Relaxed surfaces of MoGeSi (P4/nmm)

Miller indices refer to the conventional cell with roughly a = 3.2 Å, c = 8.0 Å. A slab's termination, or an adsorbate's site, needn't be the most stable one. Unless it was free, the lattice is the bulk crystal's, which may come from another functional.

A (001) slab with H added as an adsorbate (Ge16HMo16Si16), relaxed in r2SCAN with the first 24 atoms held:
49
Lattice="6.518 0 0 0 6.518 0 0 0 29.1286" pbc="T T F"
Ge 2.444 2.444 6.046
Ge 5.703 2.444 6.046
Ge 2.444 5.703 6.046
Ge 5.703 5.703 6.046
Mo 0.815 0.815 7.398
Mo 4.074 0.815 7.398
Mo 0.815 4.074 7.398
Mo 4.074 4.074 7.398
Si 2.444 2.444 8.64
Si 5.703 2.444 8.64
Si 2.444 5.703 8.64
Si 5.703 5.703 8.64
Si 0.815 0.815 9.931
Si 4.074 0.815 9.931
Si 0.815 4.074 9.931
Si 4.074 4.074 9.931
Mo 2.444 2.444 11.232
Mo 5.703 2.444 11.232
Mo 2.444 5.703 11.232
Mo 5.703 5.703 11.232
Ge 0.815 0.815 12.556
Ge 4.074 0.815 12.556
Ge 0.815 4.074 12.556
Ge 4.074 4.074 12.556
Ge 2.445 2.445 14.071
Ge 5.702 2.445 14.071
Ge 2.445 5.702 14.071
Ge 5.702 5.702 14.071
Mo 0.815 0.815 15.382
Mo 4.074 0.815 15.399
Mo 0.815 4.074 15.399
Mo 4.074 4.074 15.405
Si 2.442 2.442 16.691
Si 5.706 2.442 16.691
Si 2.442 5.706 16.691
Si 5.706 5.706 16.691
Si 0.815 0.815 17.954
Si 4.074 0.815 18.002
Si 0.815 4.074 18.002
Si 4.074 4.074 17.982
Mo 2.435 2.435 19.233
Mo 5.712 2.435 19.233
Mo 2.435 5.712 19.233
Mo 5.712 5.712 19.233
Ge 4.074 4.074 20.546
Ge 0.815 0.815 20.591
Ge 4.074 0.815 20.618
Ge 0.815 4.074 20.618
H 0.815 0.815 22.132

A (001) slab with H added as an adsorbate (Ge16HMo16Si16), relaxed in r2SCAN with the first 24 atoms held:
49
Lattice="6.518 0 0 0 6.518 0 0 0 29.1286" pbc="T T F"
Ge 2.444 2.444 6.046
Ge 5.703 2.444 6.046
Ge 2.444 5.703 6.046
Ge 5.703 5.703 6.046
Mo 0.815 0.815 7.398
Mo 4.074 0.815 7.398
Mo 0.815 4.074 7.398
Mo 4.074 4.074 7.398
Si 2.444 2.444 8.64
Si 5.703 2.444 8.64
Si 2.444 5.703 8.64
Si 5.703 5.703 8.64
Si 0.815 0.815 9.931
Si 4.074 0.815 9.931
Si 0.815 4.074 9.931
Si 4.074 4.074 9.931
Mo 2.444 2.444 11.232
Mo 5.703 2.444 11.232
Mo 2.444 5.703 11.232
Mo 5.703 5.703 11.232
Ge 0.815 0.815 12.556
Ge 4.074 0.815 12.556
Ge 0.815 4.074 12.556
Ge 4.074 4.074 12.556
Ge 2.444 2.444 14.069
Ge 5.703 2.444 14.075
Ge 2.444 5.703 14.075
Ge 5.703 5.703 14.073
Mo 0.816 0.816 15.395
Mo 4.072 0.816 15.395
Mo 0.816 4.072 15.395
Mo 4.072 4.072 15.395
Si 2.444 2.444 16.68
Si 5.703 2.444 16.705
Si 2.444 5.703 16.705
Si 5.703 5.703 16.699
Si 0.818 0.818 17.999
Si 4.07 0.818 17.999
Si 0.818 4.07 17.999
Si 4.07 4.07 17.999
Mo 2.444 2.444 19.248
Mo 5.703 5.703 19.175
Mo 5.703 2.444 19.282
Mo 2.444 5.703 19.282
Ge 0.813 0.813 20.604
Ge 4.075 0.813 20.604
Ge 0.813 4.075 20.604
Ge 4.075 4.075 20.604
H 2.444 2.444 21.016

A (001) slab with Cl added as an adsorbate (ClGe16Mo16Si16), relaxed in r2SCAN with the first 24 atoms held:
49
Lattice="6.518 0 0 0 6.518 0 0 0 29.1286" pbc="T T F"
Ge 2.444 2.444 6.046
Ge 5.703 2.444 6.046
Ge 2.444 5.703 6.046
Ge 5.703 5.703 6.046
Mo 0.815 0.815 7.398
Mo 4.074 0.815 7.398
Mo 0.815 4.074 7.398
Mo 4.074 4.074 7.398
Si 2.444 2.444 8.64
Si 5.703 2.444 8.64
Si 2.444 5.703 8.64
Si 5.703 5.703 8.64
Si 0.815 0.815 9.931
Si 4.074 0.815 9.931
Si 0.815 4.074 9.931
Si 4.074 4.074 9.931
Mo 2.444 2.444 11.232
Mo 5.703 2.444 11.232
Mo 2.444 5.703 11.232
Mo 5.703 5.703 11.232
Ge 0.815 0.815 12.556
Ge 4.074 0.815 12.556
Ge 0.815 4.074 12.556
Ge 4.074 4.074 12.556
Ge 2.445 2.445 14.071
Ge 5.703 2.445 14.071
Ge 2.445 5.703 14.071
Ge 5.703 5.703 14.071
Mo 0.815 0.815 15.385
Mo 4.074 0.815 15.398
Mo 0.815 4.074 15.398
Mo 4.074 4.074 15.403
Si 2.444 2.444 16.693
Si 5.704 2.444 16.693
Si 2.444 5.704 16.693
Si 5.704 5.704 16.693
Si 0.815 0.815 17.941
Si 4.074 0.815 18.016
Si 0.815 4.074 18.016
Si 4.074 4.074 17.976
Mo 2.438 2.438 19.233
Mo 5.709 2.438 19.233
Mo 2.438 5.709 19.233
Mo 5.709 5.709 19.233
Ge 4.074 4.074 20.525
Ge 0.815 0.815 20.564
Ge 4.074 0.815 20.663
Ge 0.815 4.074 20.663
Cl 0.815 0.815 22.771
